Relaxed structures: amorphous C80B20 at 3.182 g/cm³

A learned potential made each cell by melting and quenching, and DFT then relaxed it at 0 K.

A cell of the glass, at a fixed density (20 B and 80 C atoms), relaxed in r2SCAN+rVV10:
100
Lattice="8.5006 0 0 0 8.5006 0 0 0 8.5006" pbc="T T T"
B 5.14 6.846 0.093
C 5.559 8.322 0.3
C 0.531 0.95 0.369
C 2.171 3.453 0.366
B 0.706 3.698 0.384
C 7.596 1.258 0.744
B 4.434 5.218 0.915
B 1.397 5.419 0.858
C 2.893 0.712 0.99
C 6.658 4.894 1.025
C 4.008 1.685 1.148
C 5.461 4.029 1.102
C 1.485 1.052 1.442
B 6.286 6.473 1.492
C 7.752 7.075 1.492
B 5.156 0.649 1.584
B 1.354 2.656 1.664
C 2.653 3.541 1.734
C 0.093 5.893 1.885
C 7.679 4.712 2.131
C 2.42 4.926 2.086
C 3.637 5.785 2.135
C 7.375 1.112 2.179
C 3.054 7.151 2.206
C 3.77 2.78 2.258
B 3.641 0.043 2.397
C 5.216 3.33 2.386
C 8.486 3.39 2.4
C 0.97 0.131 2.516
C 1.77 7.335 2.567
B 7.908 8.201 2.581
B 5.914 1.917 2.698
C 7.624 2.225 2.995
C 5.606 6.746 2.956
B 5.155 8.251 2.986
C 0.937 6.279 3.103
C 4.556 5.724 3.31
C 1.699 5.066 3.387
C 5.529 4.336 3.488
C 7.016 4.904 3.492
C 0.768 3.903 3.627
C 1.671 0.262 3.724
C 2.937 0.927 3.661
C 3.174 2.411 3.687
C 6.646 6.307 3.889
C 7.571 7.47 3.991
C 5.28 1.377 4.115
B 4.083 0.174 4.241
B 1.835 3.044 4.391
C 0.349 6.868 4.391
C 7.697 1.97 4.487
C 8.132 4.419 4.505
C 4.315 2.537 4.676
B 2.54 5.176 4.704
C 3.876 5.966 4.705
C 5.218 3.827 4.865
C 1.138 8.118 4.909
C 6.447 1.2 4.983
C 6.895 8.283 5.101
B 8.488 0.775 5.258
C 0.183 5.63 5.308
C 3.658 7.53 5.284
C 7.681 3.259 5.372
C 6.165 6.093 5.369
C 4.898 5.245 5.534
C 5.985 7.488 5.745
C 1.534 2.848 5.939
C 2.302 4.165 5.918
C 2.194 7.883 5.95
C 6.269 3.323 5.956
C 1.513 5.439 6.031
C 3.831 2.328 6.067
B 7.507 5.978 6.182
C 6.084 1.804 6.317
C 4.707 7.826 6.259
C 0.125 2.886 6.5
C 8.387 1.357 6.683
C 2.514 1.967 6.678
C 3.518 3.793 6.721
C 1.933 6.664 6.755
C 4.752 1.576 6.933
C 4.601 4.84 6.941
C 2.177 0.515 7.069
C 7.052 1.371 7.297
C 5.912 4.107 7.287
B 4.447 0.026 7.571
C 0.831 0.764 7.594
C 7.819 6.099 7.629
C 3.052 2.922 7.839
B 0.956 6.138 7.814
C 8.064 3.508 7.942
C 4.178 5.822 8.033
B 2.801 6.742 8.021
C 7.154 4.775 8.051
C 3.02 8.391 8.196
C 6.904 0.232 8.321
C 4.402 2.305 8.305
C 7.076 2.417 8.392
C 5.654 3.13 8.441
B 7.576 7.341 8.49

A cell of the glass, at a fixed density (20 B and 80 C atoms), relaxed in r2SCAN+rVV10:
100
Lattice="8.5006 0 0 0 8.5006 0 0 0 8.5006" pbc="T T T"
C 6.631 2.144 0.009
C 1.46 7.53 0.136
B 5.337 7.247 0.218
C 7.516 3.177 0.32
C 3.685 5.584 0.304
C 7.728 5.745 0.255
C 7.142 7.134 0.32
C 6.721 4.579 0.367
C 1.624 3.483 0.675
C 6.475 0.876 0.824
B 3.537 1.575 0.947
C 1.483 4.905 1.145
C 0.324 2.74 1.176
B 0.88 1.169 1.261
C 4.331 4.817 1.331
C 7.391 8.212 1.304
C 2.877 2.915 1.384
C 0.245 5.755 1.401
C 5.833 4.555 1.597
B 3.561 6.721 1.601
C 1.046 7.111 1.573
C 4.63 7.704 1.617
C 4.397 0.67 1.94
B 6.08 7.133 1.987
C 0.163 8.411 1.999
C 5.682 1.413 2.096
C 2.273 1.678 2.117
C 3.512 4.062 2.253
B 5.807 3.095 2.438
C 2.225 4.983 2.414
C 2.279 6.549 2.427
C 6.426 5.653 2.527
C 0.385 3.067 2.675
C 7.964 5.51 2.667
C 3.353 1.004 2.983
C 8.184 4.165 3.236
C 4.541 3.445 3.309
C 8.442 0.335 3.426
B 1.542 2.26 3.409
B 7.246 2.895 3.408
C 6.048 0.86 3.514
B 1.5 4.155 3.484
C 6.248 7.873 3.518
C 2.466 7.058 3.805
C 7.387 1.405 3.902
C 3.952 2.174 3.925
C 2.564 0.065 3.964
C 6.008 5.608 4.024
C 8.328 6.334 3.978
C 7.7 7.691 4.027
C 1.173 0.846 4.067
B 3.786 6.428 4.314
C 5.326 6.954 4.295
C 5.122 4.428 4.461
C 5.045 1.419 4.609
C 2.782 2.669 4.666
C 7.743 4.052 4.693
B 1.33 6.283 4.75
C 7.381 5.534 4.796
C 1.637 4.673 4.928
C 3.967 5.122 5.107
B 3.177 0.241 5.444
C 7.304 1.165 5.446
B 6.241 3.681 5.363
C 2.929 4.083 5.435
C 7.667 8.122 5.435
C 1.043 1.039 5.554
B 0.468 4.137 5.606
C 2.388 1.642 5.719
C 5.37 7.456 5.741
C 4.793 0.39 5.818
B 5.966 1.872 5.842
C 0.53 8.205 6.117
C 1.482 7.017 6.203
C 7.246 5.854 6.265
C 6.765 7.314 6.306
C 8.353 1.634 6.413
B 4.204 6.493 6.394
C 2.891 7.528 6.421
C 6.354 4.719 6.545
C 2.582 2.213 6.943
C 3.086 3.549 6.958
C 0.534 4.194 7.12
C 8.391 0.358 7.334
B 8.213 2.911 7.289
C 4.848 0.912 7.378
C 8.441 5.58 7.435
C 5.519 2.249 7.455
B 4.627 3.524 7.516
C 1.232 6.42 7.587
C 7.058 8.027 7.588
C 5.593 4.74 7.721
C 1.916 4.075 7.779
B 2.129 1.306 7.948
C 4.741 6.034 7.865
B 2.793 8.019 7.89
C 3.55 0.795 8.126
C 5.794 0.1 8.167
C 0.979 0.42 8.32
C 2.194 5.409 8.366

A cell of the glass, at a fixed density (20 B and 80 C atoms), relaxed in r2SCAN+rVV10:
100
Lattice="8.5006 0 0 0 8.5006 0 0 0 8.5006" pbc="T T T"
C 4.463 4.541 0.071
C 2.729 6.834 0.211
B 4.925 7.597 0.173
C 7.093 8.143 0.229
C 3.643 8.381 0.233
C 1.024 0.186 0.327
B 0.65 2.758 0.27
C 1.246 7.193 0.413
C 0.592 4.291 0.495
C 7.816 1.968 0.557
C 8.141 0.498 0.924
C 1.893 2.321 1.026
C 5.471 2.021 1.083
C 2.051 4.553 1.076
C 6.603 4.053 1.237
C 5.966 7.678 1.256
C 1.917 0.948 1.389
C 7.971 4.635 1.429
C 7.809 6.049 1.365
C 3.076 5.806 1.478
C 3.336 0.512 1.563
C 6.741 2.595 1.576
C 4.373 4.868 1.557
C 0.651 6.674 1.814
C 4.347 1.752 1.868
C 2.425 3.347 1.867
B 3.939 3.356 2.021
C 6.505 6.41 2.028
C 5.739 5.051 2.166
B 1.667 5.661 2.342
B 5.834 0.094 2.463
C 8.316 0.332 2.452
C 1.193 0.973 2.753
C 3.429 8.107 2.754
C 6.963 2.302 3.015
B 3.231 6.63 2.95
C 0.074 7.46 3.045
C 7.047 0.787 3.132
C 8.316 4.331 3.079
C 8.233 2.914 3.27
C 1.984 3.374 3.284
C 0.974 2.285 3.399
C 4.713 8.374 3.445
B 4.466 2.338 3.47
C 1.243 4.708 3.476
B 7.261 6.614 3.453
C 5.908 4.548 3.675
B 2.177 0.096 3.8
C 5.893 3.023 3.852
C 3.211 3.134 4.041
C 7.317 5.068 3.959
C 3.918 6.201 4.329
C 0.841 7.856 4.344
C 4.518 0.996 4.39
B 5.141 7.203 4.366
C 6.988 0.312 4.586
B 4.863 5.091 4.802
C 6.642 7.328 4.825
B 0.433 1.988 4.9
B 1.042 5.215 4.972
C 3.15 0.465 5.062
C 8.379 0.525 5.135
C 5.837 1.127 5.215
C 6.091 2.586 5.309
C 3.202 3.411 5.357
C 7.899 5.187 5.357
C 1.174 6.868 5.412
C 3.677 7.64 5.543
C 1.917 4.069 5.855
C 7.338 6.511 5.946
C 1.079 2.801 5.973
B 2.545 6.731 6.034
B 4.583 3.049 6.141
C 5.044 4.623 6.319
C 4.907 7.73 6.338
B 7.29 2.851 6.382
B 2.499 0.691 6.546
C 0.108 7.123 6.486
C 8.352 0.096 6.593
C 5.606 0.529 6.551
C 7.777 4.324 6.62
C 4.708 1.714 7.191
C 1.224 2.136 7.199
C 1.939 4.712 7.156
C 6.366 4.676 7.158
C 1.048 0.641 7.307
C 6.55 6.172 7.282
C 6.961 0.443 7.363
C 4.31 5.514 7.366
C 2.871 5.966 7.352
C 5.179 6.742 7.366
C 0.509 4.946 7.644
C 3.45 1.042 7.704
C 7.054 1.91 7.72
C 0.386 6.467 7.808
B 2.526 2.347 8.019
C 5.659 2.306 8.159
B 2.943 3.993 8.325
C 5.829 3.926 8.375
B 7.486 6.662 8.42

A cell of the glass, at a fixed density (20 B and 80 C atoms), relaxed in r2SCAN+rVV10:
100
Lattice="8.5006 0 0 0 8.5006 0 0 0 8.5006" pbc="T T T"
B 6.074 1.275 0.033
C 0.03 5.123 0.094
C 1.756 3.258 0.187
C 2.787 4.471 0.161
C 6.997 5.491 0.174
C 1.768 7.224 0.185
B 0.174 3.564 0.447
C 2.984 1.188 0.549
C 5.176 0.224 0.619
C 7.096 7.006 0.689
C 1.919 0.061 0.756
C 5.294 3.72 0.841
B 0.856 6.07 1.11
C 6.397 4.66 1.187
C 4.547 6.662 1.183
C 2.345 2.381 1.283
C 4.063 0.679 1.397
C 5.778 7.57 1.351
C 3.05 4.657 1.607
C 1.001 0.526 1.719
C 8.176 6.884 1.814
B 4.429 5.378 1.894
C 7.902 3.16 1.997
B 4.733 2.989 2.073
B 3.407 7.303 2.13
C 1.383 1.799 2.214
C 3.205 3.263 2.162
C 1.846 5.338 2.195
C 7.119 4.513 2.443
C 0.029 8.242 2.392
C 6.932 1.989 2.52
C 3.687 0.245 2.738
B 7.245 0.505 2.822
C 6.039 7.932 2.844
C 0.592 2.85 2.936
C 7.62 5.994 2.938
C 2.537 6.392 3.039
C 5.628 2.422 3.091
B 1.125 4.337 3.129
C 5.131 5.442 3.244
B 2.3 0.845 3.329
B 6.034 4.125 3.533
C 6.266 6.531 3.451
C 2.946 3.271 3.571
C 1.084 8.301 3.649
C 4.917 0.034 3.701
C 3.722 5.744 3.874
C 1.475 6.966 3.983
C 5.177 1.482 4.236
C 0.144 6.194 4.199
C 2.669 2.05 4.327
C 7.622 1.409 4.386
C 0.13 2.53 4.362
C 3.255 4.417 4.362
C 0.607 4.822 4.49
B 0.02 0.133 4.867
C 6.343 6.8 4.94
C 8.139 3.838 5.041
C 6.646 4.107 4.981
C 4.989 7.622 5.061
C 6.375 1.624 5.188
C 3.95 1.823 5.168
C 1.404 2.175 5.167
C 3.92 6.536 5.155
C 7.858 7.159 5.203
B 2.453 7.102 5.318
C 4.01 4.236 5.532
B 1.932 4.631 5.518
C 1.166 0.815 5.823
C 6.063 3.046 5.836
B 6.197 5.435 5.75
C 4.51 2.98 5.977
C 4.47 5.424 6.027
C 2.406 8.465 6.001
C 1.548 3.235 6.227
C 3.608 0.799 6.308
B 6.195 0.711 6.381
C 4.889 8.429 6.372
C 0.18 3.857 6.486
C 1.741 5.8 6.609
B 7.995 6.717 6.702
C 0.34 5.332 7.095
B 1.935 7.283 7.064
C 0.914 1.205 7.296
C 6.506 3.472 7.262
C 1.925 2.405 7.442
C 7.892 3.075 7.447
C 6.31 5.07 7.381
C 8.11 1.702 7.457
C 4.319 2.796 7.484
C 4.824 5.304 7.496
C 7.131 0.673 7.63
C 3.277 1.72 7.588
B 4.708 7.856 7.744
C 7.699 7.764 7.946
B 0.726 8.262 8.035
B 2.709 6.023 8.073
C 5.661 2.712 8.214
C 4.157 4.11 8.183
C 4.238 6.502 8.202
